Relaxed point defects in TeZnSeMg (R3m)

Each is one defect in a periodic cell, named by the atoms that it adds and removes. Nearby atoms may have rearranged, and its site needn't be the most stable one. Unless it was free, the lattice is the bulk crystal's, which may come from another functional.

One interstitial H atom (HMg21Se21Te21Zn21, charge +1), loosely relaxed in r2SCAN:
85
Lattice="-8.5581 -7.4115 0 2.1395 -11.1173 0 -4.279 -2.4705 20.8186" pbc="T T T"
Te -6.463 -11.099 0.018
Te -2.175 -11.104 0.021
Te 2.108 -11.099 0.017
Te -4.312 -7.42 0.012
Te -0.029 -7.402 0.004
Te -2.152 -3.679 0.011
Zn -4.321 -4.921 0.735
Zn -6.451 -16.052 0.918
Zn -4.318 -12.321 0.92
Zn -0.025 -12.327 0.923
Zn -6.46 -8.637 0.921
Zn -2.15 -8.632 0.905
Zn -0.025 -4.951 0.906
Te -4.606 -4.753 3.441
Te -6.477 -16.032 3.581
Te 0 -12.351 3.583
Te -4.315 -12.302 3.585
Te -2.16 -8.687 3.575
Te -6.442 -8.638 3.581
Te 0.031 -4.895 3.577
H -3.187 -5.524 3.985
Zn -6.403 -13.577 4.524
Zn -2.159 -13.443 4.545
Zn -8.562 -9.854 4.54
Zn -4.319 -9.851 4.543
Zn -0.007 -9.906 4.524
Zn -6.559 -6.225 4.547
Zn -1.638 -6.461 4.725
Te -6.434 -13.582 7.161
Te -2.152 -13.585 7.16
Te -8.553 -9.867 7.166
Te -4.285 -9.887 7.168
Te -0.003 -9.878 7.162
Te -6.421 -6.164 7.163
Te -2.139 -6.173 7.227
Zn -8.535 -14.842 8.128
Zn -4.294 -14.814 8.087
Zn -6.42 -11.12 8.095
Zn -2.13 -11.118 8.09
Zn -8.556 -7.401 8.097
Zn -4.3 -7.436 8.088
Zn -2.13 -3.668 8.079
Se -4.279 -14.824 10.541
Se -6.421 -11.117 10.549
Se -2.141 -11.117 10.544
Se -8.559 -7.411 10.55
Se -4.282 -7.408 10.541
Se -2.143 -3.705 10.534
Se -8.554 -14.827 10.571
Mg -8.561 -17.301 11.336
Mg -6.413 -13.585 11.332
Mg -2.143 -13.588 11.324
Mg -8.563 -9.883 11.327
Mg -4.283 -9.88 11.323
Mg -6.423 -6.175 11.331
Mg -2.144 -6.173 11.326
Se -8.564 -17.296 13.908
Se -6.421 -13.588 13.901
Se -2.145 -13.592 13.895
Se -8.565 -9.885 13.899
Se -4.285 -9.881 13.895
Se -6.424 -6.178 13.902
Se -2.147 -6.175 13.895
Mg -8.563 -14.819 14.667
Mg -4.282 -14.825 14.674
Mg -10.704 -11.119 14.674
Mg -6.422 -11.118 14.671
Mg -2.149 -11.122 14.666
Mg -8.561 -7.416 14.675
Mg -4.281 -7.413 14.673
Se -8.574 -14.805 17.247
Se -2.16 -11.115 17.245
Se -4.293 -14.814 17.254
Se -10.715 -11.11 17.253
Se -6.433 -11.11 17.25
Se -8.572 -7.404 17.258
Se -4.29 -7.404 17.252
Mg -8.584 -17.279 17.963
Mg -10.714 -13.577 18.006
Mg -6.434 -13.579 18.002
Mg -2.156 -13.58 18.003
Mg -8.575 -9.879 17.991
Mg -4.296 -9.874 17.99
Mg -6.43 -6.167 17.989
Te -8.628 -17.252 20.799

One interstitial H atom (HMg21Se21Te21Zn21, charge -1), relaxed in r2SCAN:
85
Lattice="-8.5581 -7.4115 0 2.1395 -11.1173 0 -4.279 -2.4705 20.8186" pbc="T T T"
Te -6.425 -11.124 0.016
Te 2.129 -11.12 0.015
Te -4.286 -7.408 0.021
Te -0.007 -7.416 0.016
Te -4.294 -14.828 0.066
Te -2.147 -11.113 0.063
Te -2.135 -3.715 0.062
Zn -6.427 -16.071 0.924
Zn -4.272 -12.36 0.935
Zn -0.009 -12.367 0.931
Zn -6.421 -8.654 0.91
Zn -2.144 -8.643 0.921
Zn 0.009 -4.954 0.927
Zn -4.279 -4.931 0.937
Te -6.432 -16.058 3.593
Te -4.287 -12.353 3.599
Te 0.001 -12.353 3.598
Te -6.425 -8.646 3.579
Te -2.143 -8.641 3.589
Te -4.286 -4.949 3.6
Te -0.001 -4.945 3.595
Zn -6.415 -13.593 4.495
Zn -2.138 -13.594 4.479
Zn -8.551 -9.886 4.482
Zn -4.28 -9.882 4.473
Zn -0.001 -9.887 4.49
Zn -6.428 -6.181 4.483
Zn -2.138 -6.177 4.49
Te -2.139 -13.585 7.141
Te -8.557 -9.883 7.141
Te -4.28 -9.877 7.131
Te -6.42 -6.175 7.143
Te -2.145 -6.175 7.149
Te -6.416 -13.585 7.152
Te 0.003 -9.88 7.152
Zn -8.55 -14.82 8.064
Zn -4.268 -14.827 8.061
Zn -6.408 -11.112 8.061
Zn -2.139 -11.117 8.059
Zn -8.547 -7.419 8.063
Zn -4.28 -7.418 8.066
Zn -2.135 -3.706 8.059
Se -8.567 -14.811 10.53
Se -4.264 -14.817 10.528
Se -6.4 -11.114 10.525
Se -2.149 -11.099 10.523
Se -8.56 -7.423 10.529
Se -4.288 -7.426 10.529
Se -2.138 -3.702 10.523
Mg -8.561 -17.289 11.3
Mg -6.415 -13.584 11.302
Mg -2.126 -13.563 11.313
Mg -8.547 -9.902 11.315
Mg -6.42 -6.176 11.304
Mg -2.167 -6.171 11.312
Mg -4.28 -9.88 11.374
Se -8.545 -17.285 13.857
Se -6.42 -13.608 13.859
Se -2.101 -13.529 13.873
Se -8.529 -9.946 13.875
Se -4.281 -9.884 13.95
Se -6.435 -6.168 13.86
Se -2.214 -6.175 13.872
Mg -8.601 -14.803 14.62
Mg -4.239 -14.8 14.622
Mg -8.557 -7.457 14.62
Mg -10.698 -11.12 14.693
Mg -6.398 -11.174 14.774
Mg -2.102 -11.073 14.775
Mg -4.338 -7.405 14.778
Se -8.752 -14.71 17.144
Se -4.09 -14.72 17.147
Se -8.573 -7.626 17.146
Se -6.348 -11.342 17.324
Se -10.698 -11.118 17.257
Se -1.984 -10.94 17.326
Se -4.517 -7.369 17.327
Mg -10.896 -13.592 17.995
Mg -2.047 -13.422 17.993
Mg -8.465 -10.043 17.996
Mg -4.283 -9.885 17.973
Mg -8.15 -17.041 18.093
Mg -6.416 -14.068 18.089
Mg -6.849 -5.94 18.09
H -6.421 -16.055 18.515

One interstitial H atom (HMg21Se21Te21Zn21, atomic moments summing to 0.6 μB), loosely relaxed in r2SCAN:
85
Lattice="-8.5581 -7.4115 0 2.1395 -11.1173 0 -4.279 -2.4705 20.8186" pbc="T T T"
Te -6.452 -11.095 0.015
Te -2.171 -11.107 0.023
Te 2.107 -11.099 0.022
Te -4.307 -7.405 0.025
Te -0.043 -7.401 0.021
Te -2.152 -3.695 0.034
Zn -4.355 -4.898 0.79
Zn -6.452 -16.043 0.934
Zn -4.311 -12.34 0.927
Zn -0.024 -12.339 0.947
Zn -6.446 -8.634 0.933
Zn -2.16 -8.641 0.96
Zn -0.005 -4.947 0.953
Te -4.777 -4.67 3.374
Te -6.548 -16.047 3.592
Te 0.01 -12.389 3.602
Te -4.296 -12.259 3.585
Te -2.16 -8.678 3.604
Te -6.454 -8.61 3.589
Te 0.106 -4.932 3.595
H -3.117 -5.479 4.11
Zn -6.345 -13.594 4.51
Zn -2.175 -13.48 4.516
Zn -8.537 -9.903 4.517
Zn -0.06 -9.932 4.522
Zn -4.321 -9.819 4.525
Zn -6.572 -6.18 4.516
Zn -1.841 -6.303 4.625
Te -6.399 -6.176 7.148
Te -6.4 -13.594 7.162
Te -2.123 -13.602 7.152
Te -8.546 -9.89 7.16
Te -4.28 -9.887 7.165
Te 0.012 -9.903 7.175
Te -2.08 -6.215 7.239
Zn -8.5 -14.857 8.128
Zn -4.261 -14.83 8.067
Zn -6.408 -11.128 8.074
Zn -2.133 -11.133 8.069
Zn -8.526 -7.424 8.07
Zn -4.259 -7.429 8.066
Zn -2.114 -3.727 8.064
Se -4.268 -14.829 10.538
Se -6.418 -11.122 10.543
Se -2.14 -11.119 10.541
Se -8.552 -7.416 10.542
Se -4.282 -7.41 10.539
Se -2.135 -3.702 10.536
Se -8.532 -14.84 10.589
Mg -8.555 -17.313 11.332
Mg -6.398 -13.587 11.327
Mg -2.137 -13.59 11.313
Mg -8.556 -9.885 11.317
Mg -4.283 -9.879 11.308
Mg -6.42 -6.177 11.321
Mg -2.136 -6.177 11.297
Se -8.568 -17.299 13.911
Se -6.416 -13.582 13.903
Se -2.149 -13.591 13.892
Se -8.566 -9.882 13.897
Se -4.292 -9.875 13.887
Se -6.429 -6.176 13.899
Se -2.152 -6.172 13.881
Mg -8.566 -14.813 14.653
Mg -4.283 -14.825 14.68
Mg -10.705 -11.118 14.67
Mg -6.424 -11.112 14.676
Mg -2.16 -11.122 14.663
Mg -8.562 -7.415 14.681
Mg -4.284 -7.407 14.671
Se -8.576 -14.791 17.228
Se -10.718 -11.105 17.247
Se -2.179 -11.117 17.234
Se -4.293 -7.401 17.25
Se -4.296 -14.819 17.256
Se -6.438 -11.105 17.252
Se -8.576 -7.401 17.257
Mg -8.601 -17.269 17.946
Mg -10.717 -13.572 18.021
Mg -6.435 -13.576 18.019
Mg -2.16 -13.579 18.021
Mg -8.581 -9.875 18.023
Mg -4.304 -9.869 18.024
Mg -6.433 -6.169 18.029
Te -8.653 -17.247 20.743
